Relaxed structures from a DFT study of interstitial B at the 1/2⟨110⟩ edge dislocation in Ir (Fm-3m)

They can include metastable forms and reference structures, such as a clean host or a free molecule. Learned potentials proposed many of the starting structures, and made any amorphous part.

The defect in the dipole's cell (BIr744), relaxed in PBEsol with the first 494 atoms held:
745
Lattice="42.242 0 0 0.0701 26.5451 2.3458 0 0 9.383" pbc="T T T"
Ir 2.668 1.22 0.73
Ir 16.853 1.278 0.72
Ir 5.489 1.352 0.706
Ir 8.315 1.439 0.677
Ir 11.181 1.449 0.669
Ir 14.026 1.4 0.69
Ir 28.224 7.383 0.734
Ir 30.926 7.353 0.733
Ir 33.63 7.372 0.733
Ir 36.332 7.435 0.734
Ir 25.526 7.457 0.736
Ir 39.026 7.532 0.736
Ir 22.84 7.565 0.741
Ir 41.702 7.654 0.747
Ir 39.303 0.955 0.769
Ir 42.103 1.085 0.75
Ir 20.177 7.7 0.76
Ir 2.107 7.796 0.775
Ir 17.555 7.863 0.803
Ir 4.707 7.96 0.83
Ir 7.276 8.044 0.896
Ir 9.841 8.022 0.949
Ir 12.414 8.031 0.931
Ir 14.977 8.009 0.867
Ir 6.8 3.602 1.431
Ir 9.733 3.622 1.377
Ir 12.665 3.618 1.392
Ir 37.836 3.08 1.538
Ir 40.616 3.198 1.523
Ir 1.162 3.329 1.503
Ir 18.383 3.382 1.49
Ir 3.962 3.468 1.474
Ir 15.565 3.534 1.456
Ir 26.924 9.634 1.507
Ir 29.598 9.582 1.502
Ir 32.273 9.576 1.502
Ir 34.949 9.616 1.505
Ir 24.257 9.728 1.515
Ir 37.622 9.698 1.511
Ir 40.283 9.813 1.522
Ir 0.686 9.95 1.541
Ir 21.604 9.854 1.529
Ir 40.096 16.521 1.542
Ir 18.97 10.005 1.554
Ir 3.313 10.1 1.57
Ir 5.931 10.223 1.606
Ir 13.737 10.248 1.623
Ir 16.351 10.158 1.589
Ir 8.541 10.271 1.633
Ir 11.137 10.272 1.638
Ir 0.492 16.664 1.564
Ir 3.149 16.787 1.577
Ir 16.514 16.827 1.579
Ir 5.818 16.881 1.584
Ir 8.494 16.936 1.588
Ir 11.169 16.945 1.59
Ir 13.844 16.908 1.586
Ir 8.284 5.759 2.011
Ir 11.192 5.761 1.983
Ir 14.15 5.728 2.069
Ir 17.116 5.632 2.23
Ir 5.264 5.703 2.182
Ir 33.652 5.159 2.313
Ir 36.393 5.227 2.308
Ir 39.138 5.327 2.3
Ir 22.684 5.359 2.296
Ir 41.892 5.447 2.288
Ir 19.923 5.49 2.277
Ir 2.424 5.579 2.26
Ir 33.597 11.81 2.27
Ir 36.253 11.873 2.282
Ir 38.904 11.98 2.296
Ir 41.544 12.115 2.315
Ir 20.355 12.164 2.323
Ir 1.937 12.261 2.339
Ir 38.68 18.671 2.3
Ir 41.312 18.822 2.337
Ir 40.864 25.39 2.347
Ir 1.424 25.523 2.329
Ir 4.221 25.648 2.309
Ir 7.017 25.749 2.291
Ir 15.44 25.696 2.301
Ir 9.823 25.798 2.282
Ir 12.638 25.779 2.285
Ir 17.726 12.317 2.352
Ir 4.569 12.395 2.368
Ir 15.094 12.433 2.383
Ir 7.204 12.476 2.398
Ir 9.835 12.503 2.415
Ir 12.462 12.49 2.409
Ir 1.739 18.95 2.353
Ir 4.428 19.056 2.357
Ir 7.128 19.131 2.358
Ir 15.235 19.091 2.356
Ir 9.832 19.166 2.358
Ir 12.534 19.152 2.358
Ir 6.901 1.404 3.036
Ir 12.611 1.437 3.022
Ir 9.741 1.451 3.015
Ir 37.904 0.892 3.124
Ir 40.702 1.019 3.105
Ir 1.263 1.153 3.086
Ir 18.266 1.205 3.077
Ir 4.078 1.289 3.065
Ir 15.44 1.345 3.052
Ir 26.874 7.415 3.08
Ir 29.575 7.362 3.079
Ir 32.278 7.357 3.079
Ir 34.981 7.399 3.079
Ir 24.181 7.507 3.083
Ir 37.68 7.48 3.08
Ir 21.505 7.63 3.094
Ir 40.367 7.59 3.086
Ir 0.788 7.722 3.104
Ir 18.86 7.777 3.123
Ir 3.413 7.877 3.145
Ir 37.529 14.145 3.074
Ir 40.161 14.284 3.102
Ir 0.554 14.429 3.126
Ir 19.109 14.479 3.132
Ir 3.196 14.561 3.144
Ir 16.465 14.604 3.149
Ir 0.226 21.094 3.146
Ir 2.979 21.211 3.135
Ir 5.723 21.307 3.128
Ir 13.938 21.339 3.125
Ir 16.682 21.254 3.132
Ir 8.463 21.368 3.123
Ir 11.2 21.38 3.123
Ir 16.264 7.949 3.179
Ir 5.994 8.019 3.209
Ir 13.695 8.034 3.247
Ir 5.849 14.661 3.157
Ir 8.505 14.715 3.168
Ir 11.159 14.723 3.171
Ir 13.813 14.687 3.163
Ir 39.701 20.963 3.17
Ir 8.557 8.041 3.273
Ir 11.129 8.018 3.297
Ir 8.262 3.624 3.741
Ir 11.193 3.619 3.722
Ir 19.783 3.308 3.849
Ir 2.56 3.398 3.836
Ir 5.374 3.54 3.803
Ir 16.979 3.456 3.82
Ir 14.134 3.597 3.773
Ir 28.261 9.602 3.85
Ir 30.936 9.573 3.847
Ir 33.611 9.59 3.849
Ir 36.449 3.028 3.89
Ir 39.225 3.137 3.877
Ir 42.009 3.262 3.859
Ir 25.59 9.676 3.856
Ir 36.286 9.652 3.853
Ir 22.928 9.787 3.867
Ir 38.954 9.752 3.861
Ir 20.285 9.927 3.886
Ir 41.608 9.879 3.876
Ir 2.001 10.024 3.9
Ir 17.659 10.085 3.916
Ir 4.623 10.17 3.934
Ir 38.783 16.446 3.872
Ir 41.413 16.594 3.9
Ir 1.818 16.728 3.917
Ir 4.482 16.838 3.927
Ir 17.845 16.773 3.92
Ir 7.156 16.914 3.933
Ir 9.832 16.946 3.935
Ir 12.507 16.933 3.934
Ir 15.18 16.873 3.929
Ir 40.962 23.214 3.93
Ir 1.507 23.342 3.911
Ir 4.286 23.459 3.897
Ir 7.058 23.548 3.886
Ir 15.374 23.501 3.892
Ir 9.83 23.593 3.882
Ir 12.601 23.575 3.884
Ir 15.043 10.213 3.953
Ir 7.238 10.257 3.968
Ir 9.84 10.274 3.984
Ir 12.435 10.265 3.979
Ir 9.744 5.763 4.33
Ir 6.777 5.737 4.43
Ir 12.648 5.752 4.35
Ir 15.676 5.691 4.517
Ir 24.061 5.301 4.647
Ir 37.765 5.274 4.65
Ir 21.305 5.423 4.634
Ir 40.514 5.385 4.641
Ir 1.031 5.513 4.623
Ir 3.833 5.646 4.58
Ir 18.526 5.561 4.604
Ir 34.925 11.836 4.621
Ir 37.58 11.921 4.634
Ir 5.619 25.703 4.646
Ir 14.04 25.745 4.637
Ir 8.418 25.781 4.63
Ir 11.232 25.798 4.628
Ir 32.284 5.142 4.66
Ir 35.022 5.188 4.657
Ir 40.225 12.045 4.651
Ir 21.671 12.089 4.657
Ir 0.62 12.187 4.672
Ir 19.04 12.241 4.683
Ir 3.253 12.332 4.699
Ir 5.886 12.443 4.729
Ir 16.41 12.382 4.713
Ir 13.778 12.468 4.744
Ir 39.99 18.75 4.668
Ir 0.401 18.888 4.692
Ir 3.081 19.006 4.701
Ir 16.582 19.046 4.701
Ir 5.777 19.098 4.703
Ir 13.885 19.127 4.703
Ir 8.48 19.154 4.704
Ir 11.183 19.165 4.704
Ir 39.46 25.323 4.703
Ir 42.266 25.457 4.684
Ir 2.823 25.587 4.665
Ir 16.84 25.638 4.656
Ir 8.52 12.495 4.755
Ir 11.148 12.501 4.761
Ir 42.103 1.085 5.442
Ir 2.668 1.22 5.422
Ir 16.853 1.279 5.411
Ir 5.489 1.353 5.398
Ir 8.315 1.439 5.369
Ir 11.181 1.449 5.36
Ir 14.027 1.4 5.381
Ir 28.224 7.383 5.425
Ir 30.926 7.353 5.424
Ir 33.63 7.372 5.425
Ir 36.332 7.435 5.425
Ir 25.526 7.457 5.427
Ir 39.026 7.532 5.428
Ir 22.84 7.565 5.433
Ir 41.702 7.653 5.439
Ir 36.212 14.091 5.404
Ir 38.845 14.211 5.434
Ir 39.303 0.955 5.46
Ir 20.177 7.7 5.451
Ir 2.107 7.796 5.467
Ir 17.555 7.863 5.494
Ir 4.706 7.96 5.521
Ir 41.478 14.357 5.46
Ir 1.874 14.498 5.481
Ir 17.789 14.546 5.487
Ir 4.521 14.617 5.497
Ir 7.177 14.694 5.509
Ir 9.832 14.725 5.517
Ir 12.485 14.711 5.514
Ir 15.139 14.652 5.502
Ir 41.089 21.03 5.501
Ir 1.604 21.155 5.486
Ir 4.352 21.263 5.477
Ir 7.094 21.343 5.471
Ir 15.309 21.3 5.474
Ir 9.832 21.38 5.468
Ir 12.568 21.366 5.469
Ir 7.276 8.044 5.588
Ir 9.841 8.022 5.641
Ir 12.414 8.031 5.622
Ir 14.977 8.009 5.559
Ir 15.564 3.534 6.148
Ir 6.8 3.602 6.122
Ir 9.733 3.622 6.068
Ir 12.665 3.618 6.084
Ir 37.836 3.08 6.229
Ir 40.616 3.198 6.214
Ir 1.162 3.329 6.194
Ir 18.384 3.381 6.181
Ir 3.962 3.468 6.166
Ir 26.924 9.634 6.198
Ir 29.598 9.582 6.194
Ir 32.273 9.576 6.193
Ir 34.949 9.616 6.197
Ir 24.257 9.728 6.206
Ir 37.622 9.698 6.203
Ir 40.283 9.813 6.213
Ir 0.686 9.95 6.232
Ir 21.604 9.854 6.221
Ir 18.97 10.005 6.245
Ir 40.096 16.521 6.234
Ir 2.897 23.403 6.249
Ir 16.763 23.449 6.244
Ir 5.673 23.508 6.236
Ir 13.988 23.544 6.232
Ir 8.444 23.577 6.229
Ir 11.215 23.592 6.228
Ir 3.313 10.1 6.262
Ir 5.931 10.223 6.298
Ir 13.737 10.248 6.314
Ir 16.351 10.158 6.28
Ir 8.541 10.271 6.324
Ir 11.137 10.272 6.33
Ir 0.492 16.664 6.256
Ir 3.149 16.787 6.269
Ir 16.514 16.827 6.271
Ir 5.818 16.881 6.276
Ir 8.494 16.936 6.28
Ir 11.169 16.945 6.281
Ir 13.844 16.908 6.277
Ir 39.565 23.145 6.288
Ir 0.115 23.28 6.266
Ir 8.284 5.759 6.702
Ir 11.192 5.761 6.675
Ir 14.15 5.728 6.76
Ir 17.116 5.632 6.922
Ir 5.264 5.703 6.873
Ir 33.652 5.159 7.005
Ir 36.393 5.227 7
Ir 39.138 5.327 6.992
Ir 22.684 5.359 6.987
Ir 41.892 5.447 6.98
Ir 19.923 5.49 6.968
Ir 2.424 5.579 6.952
Ir 33.597 11.81 6.962
Ir 36.253 11.873 6.973
Ir 38.904 11.98 6.988
Ir 41.544 12.115 7.006
Ir 20.355 12.164 7.015
Ir 1.936 12.261 7.031
Ir 17.726 12.317 7.043
Ir 38.68 18.671 6.992
Ir 41.312 18.822 7.029
Ir 1.739 18.95 7.044
Ir 4.428 19.056 7.048
Ir 7.128 19.131 7.049
Ir 15.235 19.091 7.048
Ir 9.832 19.166 7.05
Ir 12.534 19.152 7.049
Ir 40.864 25.39 7.039
Ir 1.424 25.523 7.02
Ir 4.221 25.648 7.001
Ir 7.017 25.749 6.983
Ir 15.441 25.696 6.992
Ir 9.823 25.798 6.973
Ir 12.638 25.779 6.977
Ir 4.569 12.395 7.059
Ir 15.094 12.433 7.075
Ir 7.204 12.476 7.089
Ir 9.835 12.503 7.106
Ir 12.462 12.49 7.101
Ir 15.44 1.345 7.743
Ir 6.901 1.405 7.728
Ir 12.611 1.437 7.714
Ir 9.741 1.451 7.706
Ir 37.904 0.892 7.816
Ir 40.702 1.019 7.797
Ir 1.264 1.153 7.778
Ir 18.266 1.205 7.769
Ir 4.078 1.289 7.756
Ir 26.874 7.415 7.772
Ir 29.575 7.362 7.77
Ir 32.278 7.357 7.77
Ir 34.981 7.399 7.771
Ir 24.181 7.507 7.775
Ir 37.68 7.48 7.772
Ir 21.505 7.63 7.786
Ir 40.367 7.59 7.777
Ir 0.788 7.722 7.796
Ir 18.86 7.777 7.815
Ir 3.413 7.877 7.837
Ir 37.529 14.145 7.766
Ir 40.161 14.284 7.794
Ir 0.554 14.429 7.817
Ir 19.109 14.479 7.824
Ir 3.196 14.561 7.835
Ir 16.465 14.604 7.841
Ir 5.849 14.661 7.849
Ir 0.226 21.094 7.838
Ir 2.979 21.211 7.827
Ir 5.723 21.307 7.819
Ir 13.938 21.339 7.817
Ir 16.682 21.254 7.824
Ir 8.463 21.368 7.815
Ir 11.2 21.38 7.814
Ir 16.264 7.949 7.87
Ir 5.994 8.019 7.9
Ir 13.695 8.034 7.938
Ir 8.505 14.715 7.86
Ir 11.159 14.723 7.863
Ir 13.813 14.687 7.855
Ir 39.701 20.963 7.862
Ir 8.558 8.041 7.964
Ir 11.129 8.018 7.988
Ir 8.262 3.625 8.433
Ir 11.194 3.619 8.413
Ir 19.783 3.308 8.541
Ir 2.56 3.398 8.527
Ir 5.374 3.54 8.494
Ir 16.979 3.456 8.511
Ir 14.134 3.597 8.465
Ir 28.261 9.602 8.542
Ir 30.935 9.573 8.539
Ir 33.611 9.59 8.54
Ir 25.59 9.676 8.547
Ir 36.286 9.652 8.545
Ir 36.449 3.028 8.582
Ir 39.225 3.137 8.568
Ir 42.009 3.262 8.551
Ir 22.928 9.787 8.558
Ir 38.954 9.752 8.553
Ir 20.285 9.927 8.577
Ir 41.608 9.879 8.567
Ir 2.001 10.024 8.591
Ir 17.659 10.085 8.608
Ir 4.623 10.17 8.625
Ir 15.043 10.213 8.644
Ir 38.783 16.446 8.564
Ir 41.413 16.594 8.592
Ir 1.818 16.728 8.609
Ir 4.482 16.838 8.619
Ir 17.845 16.773 8.612
Ir 7.156 16.914 8.624
Ir 9.832 16.946 8.627
Ir 12.507 16.933 8.625
Ir 15.18 16.873 8.62
Ir 40.962 23.214 8.622
Ir 1.507 23.342 8.603
Ir 4.286 23.459 8.588
Ir 7.058 23.548 8.577
Ir 15.374 23.501 8.583
Ir 9.83 23.593 8.574
Ir 12.601 23.575 8.575
Ir 7.238 10.257 8.659
Ir 9.84 10.274 8.675
Ir 12.435 10.265 8.671
Ir 9.744 5.764 9.022
Ir 12.648 5.752 9.041
Ir 6.776 5.737 9.122
Ir 15.676 5.691 9.209
Ir 35.022 5.188 9.348
Ir 24.061 5.301 9.339
Ir 37.765 5.274 9.342
Ir 21.305 5.423 9.326
Ir 40.515 5.385 9.332
Ir 1.031 5.513 9.315
Ir 3.833 5.646 9.271
Ir 18.526 5.561 9.295
Ir 34.925 11.836 9.313
Ir 37.58 11.921 9.326
Ir 40.225 12.045 9.342
Ir 21.671 12.089 9.349
Ir 16.84 25.638 9.348
Ir 5.619 25.703 9.337
Ir 14.04 25.745 9.329
Ir 8.418 25.781 9.322
Ir 11.232 25.798 9.319
Ir 32.284 5.142 9.352
Ir 0.62 12.187 9.363
Ir 19.04 12.241 9.374
Ir 3.253 12.332 9.39
Ir 5.886 12.443 9.421
Ir 16.41 12.382 9.404
Ir 8.52 12.495 9.446
Ir 13.777 12.468 9.436
Ir 39.99 18.75 9.36
Ir 0.401 18.888 9.384
Ir 3.081 19.006 9.393
Ir 16.582 19.046 9.392
Ir 5.777 19.098 9.395
Ir 13.885 19.127 9.395
Ir 8.48 19.154 9.395
Ir 11.183 19.165 9.395
Ir 39.46 25.323 9.395
Ir 42.266 25.457 9.375
Ir 2.823 25.587 9.356
Ir 11.148 12.501 9.452
Ir 36.212 14.091 10.096
Ir 38.845 14.211 10.126
Ir 41.478 14.357 10.152
Ir 1.874 14.498 10.172
Ir 17.789 14.546 10.179
Ir 4.521 14.617 10.188
Ir 7.177 14.694 10.201
Ir 9.832 14.725 10.209
Ir 12.485 14.711 10.206
Ir 15.139 14.652 10.194
Ir 41.089 21.03 10.192
Ir 1.604 21.155 10.178
Ir 4.352 21.263 10.168
Ir 7.094 21.343 10.162
Ir 15.309 21.3 10.166
Ir 9.832 21.38 10.16
Ir 12.568 21.366 10.161
Ir 2.897 23.403 10.941
Ir 16.763 23.449 10.936
Ir 5.673 23.508 10.928
Ir 13.988 23.544 10.924
Ir 8.444 23.577 10.92
Ir 11.215 23.592 10.92
Ir 39.565 23.145 10.979
Ir 0.115 23.28 10.957
Ir 19.668 1.139 0.74
Ir 28.092 0.727 0.777
Ir 30.902 0.702 0.802
Ir 33.723 0.762 0.8
Ir 36.516 0.846 0.788
Ir 25.292 0.851 0.766
Ir 22.477 1 0.753
Ir 29.52 2.92 1.545
Ir 26.754 2.988 1.536
Ir 35.065 2.991 1.548
Ir 23.972 3.108 1.525
Ir 21.181 3.241 1.511
Ir 29.654 16.249 1.47
Ir 32.25 16.23 1.468
Ir 27.056 16.295 1.498
Ir 34.858 16.265 1.485
Ir 24.437 16.417 1.524
Ir 37.473 16.374 1.513
Ir 21.811 16.566 1.549
Ir 32.291 2.929 1.551
Ir 19.172 16.709 1.568
Ir 28.4 18.53 2.2
Ir 30.966 18.479 2.174
Ir 33.528 18.451 2.204
Ir 30.913 5.132 2.313
Ir 25.439 5.243 2.303
Ir 28.179 5.162 2.31
Ir 28.286 11.818 2.276
Ir 30.941 11.79 2.269
Ir 25.635 11.901 2.288
Ir 22.99 12.019 2.302
Ir 25.837 18.55 2.272
Ir 36.091 18.519 2.255
Ir 23.234 18.725 2.315
Ir 20.592 18.865 2.34
Ir 26.678 25.117 2.346
Ir 23.84 25.304 2.348
Ir 21.03 25.447 2.331
Ir 18.235 25.577 2.318
Ir 17.924 18.991 2.352
Ir 29.576 25.025 2.401
Ir 32.442 25.089 2.417
Ir 35.261 25.153 2.397
Ir 38.066 25.262 2.369
Ir 29.633 14.019 3.031
Ir 32.262 14.009 3.032
Ir 34.895 14.048 3.049
Ir 29.491 0.696 3.135
Ir 26.694 0.783 3.119
Ir 35.118 0.799 3.14
Ir 23.885 0.924 3.102
Ir 21.075 1.069 3.092
Ir 27.003 14.074 3.059
Ir 24.37 14.186 3.087
Ir 21.741 14.331 3.11
Ir 24.846 20.856 3.112
Ir 22.126 21.01 3.132
Ir 19.41 21.14 3.132
Ir 32.319 0.73 3.153
Ir 36.897 20.839 3.228
Ir 33.994 20.766 3.37
Ir 31.102 20.725 3.503
Ir 28.157 20.772 3.567
Ir 30.95 16.231 3.813
Ir 33.553 16.239 3.818
Ir 28.361 16.262 3.822
Ir 36.165 16.311 3.844
Ir 28.138 2.944 3.89
Ir 30.902 2.911 3.894
Ir 25.366 3.042 3.876
Ir 33.678 2.957 3.898
Ir 22.579 3.173 3.865
Ir 25.747 16.343 3.855
Ir 23.126 16.495 3.883
Ir 20.496 16.641 3.906
Ir 26.47 22.914 3.919
Ir 23.693 23.129 3.93
Ir 20.916 23.27 3.91
Ir 18.142 23.393 3.9
Ir 32.51 22.9 4.049
Ir 35.38 22.961 3.994
Ir 38.179 23.08 3.956
Ir 29.678 22.877 4.094
Ir 32.248 18.44 4.533
Ir 29.68 18.535 4.532
Ir 29.613 11.798 4.615
Ir 32.27 11.789 4.614
Ir 26.959 11.853 4.627
Ir 24.31 11.954 4.639
Ir 27.127 18.488 4.578
Ir 34.807 18.472 4.572
Ir 37.38 18.59 4.626
Ir 24.552 18.652 4.638
Ir 29.547 5.139 4.658
Ir 26.81 5.197 4.652
Ir 21.92 18.799 4.675
Ir 19.261 18.931 4.692
Ir 28.107 25.054 4.699
Ir 25.264 25.216 4.693
Ir 36.663 25.203 4.726
Ir 22.43 25.376 4.683
Ir 19.632 25.512 4.67
Ir 31.018 25.069 4.775
Ir 33.853 25.112 4.751
Ir 22.478 0.999 5.444
Ir 19.668 1.139 5.431
Ir 28.32 14.038 5.387
Ir 30.953 13.994 5.374
Ir 33.579 14.02 5.384
Ir 25.686 14.12 5.419
Ir 23.056 14.258 5.444
Ir 26.185 20.785 5.437
Ir 28.095 0.72 5.476
Ir 30.892 0.687 5.484
Ir 33.723 0.761 5.495
Ir 36.515 0.845 5.479
Ir 25.288 0.851 5.455
Ir 20.426 14.406 5.467
Ir 23.487 20.943 5.481
Ir 38.307 20.898 5.537
Ir 20.765 21.077 5.476
Ir 18.035 21.199 5.476
Ir 35.452 20.796 5.637
Ir 32.569 20.732 5.771
Ir 29.615 20.783 5.897
Ir 29.521 2.917 6.238
Ir 32.285 2.922 6.24
Ir 26.755 2.984 6.228
Ir 35.066 2.992 6.241
Ir 23.973 3.107 6.217
Ir 21.181 3.242 6.203
Ir 29.666 16.216 6.156
Ir 32.254 16.227 6.157
Ir 27.054 16.286 6.18
Ir 34.859 16.265 6.175
Ir 24.442 16.428 6.215
Ir 37.474 16.373 6.204
Ir 21.815 16.57 6.242
Ir 27.897 22.852 6.243
Ir 19.173 16.708 6.26
Ir 36.779 23.018 6.319
Ir 25.099 23.058 6.282
Ir 22.293 23.201 6.258
Ir 19.525 23.332 6.251
Ir 31.136 22.874 6.424
Ir 33.96 22.923 6.36
Ir 28.43 18.412 6.903
Ir 33.529 18.445 6.896
Ir 30.966 18.476 6.862
Ir 36.093 18.518 6.945
Ir 30.914 5.132 7.004
Ir 25.439 5.243 6.994
Ir 28.179 5.162 7
Ir 28.286 11.819 6.967
Ir 30.942 11.787 6.96
Ir 25.633 11.9 6.979
Ir 22.99 12.019 6.995
Ir 25.866 18.594 6.963
Ir 23.242 18.723 7.006
Ir 20.596 18.867 7.03
Ir 17.924 18.99 7.042
Ir 23.832 25.302 7.033
Ir 21.03 25.446 7.023
Ir 18.234 25.578 7.01
Ir 29.508 24.987 7.07
Ir 26.694 25.127 7.05
Ir 32.449 25.083 7.114
Ir 35.258 25.153 7.085
Ir 38.065 25.262 7.06
Ir 29.636 14.009 7.725
Ir 32.263 14.008 7.724
Ir 34.896 14.048 7.741
Ir 27.003 14.072 7.749
Ir 27.608 20.664 7.744
Ir 29.498 0.697 7.83
Ir 32.3 0.711 7.832
Ir 26.691 0.777 7.811
Ir 35.12 0.8 7.833
Ir 23.881 0.928 7.797
Ir 21.074 1.071 7.784
Ir 24.371 14.191 7.777
Ir 21.742 14.33 7.801
Ir 24.83 20.869 7.811
Ir 22.117 21.008 7.819
Ir 19.398 21.141 7.821
Ir 36.89 20.84 7.921
Ir 34.015 20.764 8.056
Ir 31.172 20.725 8.15
Ir 28.362 16.246 8.517
Ir 30.956 16.226 8.503
Ir 33.555 16.237 8.511
Ir 25.745 16.344 8.543
Ir 36.165 16.311 8.535
Ir 28.138 2.944 8.577
Ir 30.905 2.913 8.585
Ir 25.366 3.042 8.567
Ir 33.674 2.951 8.585
Ir 22.577 3.175 8.557
Ir 23.127 16.498 8.576
Ir 20.495 16.64 8.596
Ir 26.464 22.978 8.63
Ir 23.681 23.127 8.611
Ir 38.177 23.08 8.646
Ir 20.911 23.269 8.6
Ir 18.14 23.394 8.593
Ir 29.598 22.805 8.675
Ir 32.553 22.9 8.742
Ir 35.378 22.966 8.687
Ir 32.248 18.448 9.221
Ir 29.686 18.5 9.215
Ir 29.547 5.139 9.349
Ir 26.81 5.197 9.343
Ir 29.614 11.8 9.308
Ir 32.268 11.792 9.308
Ir 26.96 11.852 9.319
Ir 24.311 11.957 9.332
Ir 27.133 18.464 9.283
Ir 34.808 18.472 9.264
Ir 37.38 18.59 9.317
Ir 24.553 18.664 9.332
Ir 21.919 18.794 9.368
Ir 19.261 18.931 9.384
Ir 28.124 25.048 9.42
Ir 30.973 25.02 9.44
Ir 33.861 25.116 9.448
Ir 25.248 25.219 9.39
Ir 36.663 25.204 9.419
Ir 22.431 25.377 9.374
Ir 19.633 25.512 9.362
B 28.045 21.593 9.549
Ir 28.318 14.036 10.082
Ir 30.947 14.011 10.068
Ir 33.578 14.021 10.077
Ir 25.687 14.124 10.11
Ir 23.057 14.262 10.136
Ir 20.426 14.405 10.158
Ir 26.197 20.738 10.218
Ir 23.462 20.942 10.16
Ir 38.311 20.897 10.226
Ir 20.76 21.076 10.164
Ir 18.037 21.2 10.169
Ir 35.458 20.796 10.332
Ir 32.566 20.74 10.469
Ir 29.738 20.729 10.556
Ir 19.529 23.333 10.943
Ir 25.062 23.044 10.973
Ir 36.781 23.018 11.011
Ir 22.298 23.202 10.953
Ir 31.132 22.887 11.104
Ir 33.96 22.923 11.062
Ir 28.057 22.874 11.173
